Relaxed structures: I4/mmm K2HgO2(001) on C2/m Ga2O3(100)

5 cells of K2HgO2(001) on 4 of Ga2O3(100), with [120] along [021]; the film is strained by −0.3% and −4.8% in the plane and +1.3% along its normal. The learned potential PET-MAD placed the film on the substrate, for up to three pairs of terminations. DFT then relaxed up to 6 Å on each side of the interface, with the rest of the substrate held and the rest of the film rigid, and the same atoms of each slab alone.

The interface (64 Ga, 15 Hg, 30 K and 126 O atoms), relaxed in r2SCAN+rVV10:
235
Lattice="6.0793 5.807 0 -6.0793 5.807 0 0 0 57.6" pbc="T T F"
O -4.56 4.522 6.926
O -1.52 4.522 6.926
O 1.52 4.522 6.926
O 4.559 4.522 6.926
O -4.562 7.026 6.908
O -1.522 7.026 6.908
O 1.518 7.026 6.908
O 4.557 7.026 6.908
Ga -3.042 5.777 7.185
Ga -0.002 5.777 7.185
Ga 3.038 5.777 7.185
Ga -0.002 11.584 7.185
Ga -1.52 2.866 7.785
Ga 1.519 2.866 7.785
Ga -1.52 8.673 7.785
Ga 1.519 8.673 7.785
O 0 2.854 8.847
O -3.04 8.661 8.847
O 0 8.661 8.847
O 3.039 8.661 8.847
O -3.04 5.8 9.075
O 0 5.8 9.075
O 3.04 5.8 9.075
O 0 11.607 9.075
Ga -4.559 5.769 10.09
Ga -1.52 5.769 10.09
Ga 1.52 5.769 10.09
Ga 4.559 5.769 10.09
Ga -3.042 2.958 10.796
Ga -0.002 2.958 10.796
Ga 3.038 2.958 10.796
Ga -0.002 8.765 10.796
O -1.522 4.153 10.931
O 1.518 4.153 10.931
O -1.522 9.96 10.931
O 1.518 9.96 10.931
O -1.521 1.573 11
O 1.519 1.573 11
O -1.521 7.38 11
O 1.519 7.38 11
O 0 2.749 12.819
O -3.04 8.556 12.819
O 0 8.556 12.819
O 3.04 8.556 12.819
O 0 0.141 12.908
O -3.04 5.948 12.908
O 0 5.948 12.908
O 3.04 5.948 12.908
Ga -4.559 7.16 12.987
Ga -1.52 7.16 12.987
Ga 1.52 7.16 12.987
Ga 4.559 7.16 12.987
Ga -3.04 4.341 13.795
Ga 0 4.341 13.795
Ga 3.04 4.341 13.795
Ga 0 10.148 13.795
O -1.52 4.299 14.834
O 1.52 4.299 14.834
O -1.52 10.106 14.834
O 1.52 10.106 14.834
O -1.52 1.485 14.918
O 1.52 1.485 14.918
O -1.52 7.292 14.918
O 1.52 7.292 14.918
Ga 0 1.442 15.957
Ga -3.04 7.249 15.957
Ga 0 7.249 15.957
Ga 3.04 7.249 15.957
Ga -4.559 4.431 16.764
Ga -1.52 4.431 16.764
Ga 1.52 4.431 16.764
Ga 4.559 4.431 16.764
O -3.04 5.643 16.844
O 0 5.643 16.844
O 3.04 5.643 16.844
O 0 11.45 16.844
O -3.04 3.035 16.932
O 0 3.035 16.932
O 3.04 3.035 16.932
O 0 8.842 16.932
O -1.52 1.599 18.849
O 1.52 1.599 18.849
O -1.52 4.206 18.761
O 1.52 4.206 18.761
O -1.52 7.405 18.849
O 1.52 7.405 18.849
O -1.52 10.013 18.761
O 1.52 10.013 18.761
Ga 0 2.811 18.929
Ga -3.04 8.618 18.929
Ga 0 8.618 18.929
Ga 3.04 8.618 18.929
Ga -4.559 5.799 19.737
Ga -1.52 5.799 19.737
Ga 1.52 5.799 19.737
Ga 4.559 5.799 19.737
O -3.04 5.756 20.775
O 0 5.756 20.775
O 3.04 5.756 20.775
O 0 11.563 20.775
O -3.04 2.943 20.859
O 0 2.943 20.859
O 3.04 2.943 20.859
O 0 8.749 20.859
Ga -1.52 2.9 21.898
Ga 1.52 2.9 21.898
Ga -1.52 8.707 21.898
Ga 1.52 8.707 21.898
Ga 0 0.081 22.706
Ga -3.04 5.888 22.706
Ga 0 5.888 22.706
Ga 3.04 5.888 22.706
O -4.559 7.1 22.786
O -1.52 7.1 22.786
O 1.52 7.1 22.786
O 4.559 7.1 22.786
O -4.559 4.492 22.874
O -1.52 4.492 22.874
O 1.52 4.492 22.874
O 4.559 4.492 22.874
O -0.008 3.091 24.747
O 3.032 3.095 24.75
O -3.037 5.65 24.685
O 0.004 5.678 24.713
O 3.024 5.678 24.714
O -0.003 11.457 24.685
O -3.046 3.059 24.801
O 0.009 8.869 24.808
Ga -1.528 4.274 24.887
Ga 1.51 4.3 24.876
Ga -1.518 10.078 24.867
Ga 1.523 10.063 24.88
Ga -0.026 1.47 25.558
Ga -3.027 7.276 25.556
Ga 0.061 7.263 25.708
Ga 2.971 7.267 25.708
O -4.566 7.24 26.555
O -1.537 7.247 26.613
O 4.566 7.229 26.619
O -4.543 4.39 26.834
O -1.526 4.375 26.836
O 1.491 4.367 26.829
O 4.553 4.383 26.805
O 1.516 7.237 26.809
Ga 3.027 4.386 27.835
Ga -0.001 10.153 27.837
Ga -3.037 4.347 27.903
Ga -0.016 4.374 27.899
Ga 1.515 1.452 28.41
Ga 4.565 7.219 28.487
Ga -1.542 7.301 28.478
O -3.083 8.546 28.739
O 0.03 0.173 28.769
O 0.007 2.695 28.764
O -3.056 6.021 28.783
O -0.094 5.983 28.833
O 3.099 5.958 28.826
O 3.112 8.536 28.825
O -0.078 8.564 28.8
Ga 1.503 7.254 29.06
O 1.476 7.259 30.946
K 2.751 4.694 31.23
K 0.09 9.756 31.245
K -2.061 2.757 31.389
K -1.191 5.891 31.352
K 1.4 1.416 31.555
O 0.344 3.859 32.041
O -3.586 4.809 32.04
O 4.924 6.181 31.981
O -2.087 8.266 31.97
Hg 1.427 7.221 32.994
Hg 4.972 6.092 33.933
Hg -2.167 8.334 33.923
Hg 0.248 3.797 33.987
Hg -3.524 4.837 33.987
O 1.39 7.2 34.956
O 5.027 6.024 35.906
O -2.25 8.386 35.896
O 0.161 3.737 35.954
O -3.465 4.867 35.956
K 1.391 1.4 36.246
K -2.257 2.562 36.246
K 2.607 4.885 36.246
K -1.041 6.046 36.246
K 0.175 9.53 36.246
K 0.174 3.722 38.485
K -3.473 4.883 38.485
K 5.038 6.044 38.485
K 1.39 7.206 38.485
K -2.257 8.367 38.485
O 1.391 1.399 38.922
O -2.257 2.561 38.922
O 2.607 4.884 38.922
O -1.041 6.045 38.922
O 0.175 9.529 38.922
Hg 1.391 1.4 40.908
Hg -2.257 2.561 40.908
Hg 2.606 4.884 40.908
Hg -1.041 6.045 40.908
Hg 0.175 9.529 40.908
O 1.391 1.401 42.895
O -2.257 2.563 42.895
O 2.607 4.886 42.895
O -1.041 6.047 42.895
O 0.175 9.531 42.895
K 0.175 3.723 43.329
K -3.473 4.885 43.329
K 5.038 6.046 43.329
K 1.391 7.207 43.329
K -2.257 8.369 43.329
K 1.39 1.399 45.569
K -2.257 2.56 45.569
K 2.606 4.883 45.569
K -1.042 6.044 45.569
K 0.174 9.529 45.569
O 0.17 3.721 45.997
O -3.477 4.882 45.997
O 5.034 6.044 45.997
O 1.386 7.205 45.997
O -2.261 8.367 45.997
Hg 0.179 3.724 47.969
Hg -3.468 4.886 47.969
Hg 5.043 6.047 47.969
Hg 1.395 7.208 47.969
Hg -2.253 8.37 47.969
O 0.184 3.727 49.943
O -3.464 4.888 49.943
O 5.047 6.05 49.943
O 1.399 7.211 49.943
O -2.248 8.372 49.943
K 1.398 1.403 50.418
K -2.25 2.564 50.418
K 2.614 4.887 50.418
K -1.034 6.049 50.418
K 0.182 9.533 50.418

The strained slab of I4/mmm K2HgO2(001) alone (15 Hg, 30 K and 30 O atoms), relaxed in r2SCAN+rVV10:
75
Lattice="6.0793 5.807 0 -6.0793 5.807 0 0 0 33.6" pbc="T T F"
K 1.355 1.394 7.313
K -2.292 2.555 7.312
K 2.571 4.878 7.311
K -1.077 6.039 7.312
K 0.139 9.523 7.311
O 0.141 3.718 7.761
O -3.507 4.879 7.76
O 5.004 6.04 7.76
O 1.357 7.202 7.76
O -2.291 8.363 7.76
Hg 0.133 3.712 9.731
Hg -3.514 4.873 9.731
Hg 4.997 6.035 9.73
Hg 1.349 7.196 9.73
Hg -2.299 8.358 9.73
O 0.125 3.707 11.699
O -3.522 4.868 11.7
O 4.989 6.029 11.699
O 1.341 7.191 11.699
O -2.307 8.352 11.699
K 1.342 1.384 12.139
K -2.306 2.545 12.139
K 2.558 4.868 12.139
K -1.09 6.029 12.139
K 0.126 9.514 12.139
K 0.125 3.705 14.379
K -3.522 4.867 14.379
K 4.989 6.028 14.379
K 1.341 7.189 14.379
K -2.306 8.351 14.379
O 1.342 1.383 14.815
O -2.305 2.545 14.815
O 2.558 4.867 14.815
O -1.09 6.029 14.815
O 0.126 9.513 14.815
Hg 1.342 1.383 16.801
Hg -2.306 2.545 16.801
Hg 2.558 4.867 16.801
Hg -1.09 6.029 16.801
Hg 0.126 9.513 16.801
O 1.342 1.385 18.788
O -2.306 2.546 18.788
O 2.558 4.869 18.788
O -1.09 6.031 18.788
O 0.126 9.515 18.788
K 0.126 3.707 19.223
K -3.521 4.868 19.223
K 4.99 6.029 19.223
K 1.342 7.191 19.223
K -2.306 8.352 19.223
K 1.341 1.382 21.462
K -2.306 2.544 21.462
K 2.557 4.867 21.462
K -1.09 6.028 21.462
K 0.125 9.512 21.462
O 0.121 3.705 21.891
O -3.526 4.866 21.891
O 4.985 6.027 21.891
O 1.337 7.189 21.891
O -2.31 8.35 21.891
Hg 0.13 3.708 23.863
Hg -3.517 4.869 23.863
Hg 4.994 6.031 23.863
Hg 1.346 7.192 23.863
Hg -2.301 8.353 23.863
O 0.135 3.71 25.836
O -3.513 4.872 25.836
O 4.998 6.033 25.836
O 1.351 7.195 25.836
O -2.297 8.356 25.836
K 1.349 1.387 26.311
K -2.299 2.548 26.311
K 2.565 4.871 26.311
K -1.083 6.032 26.311
K 0.133 9.517 26.311
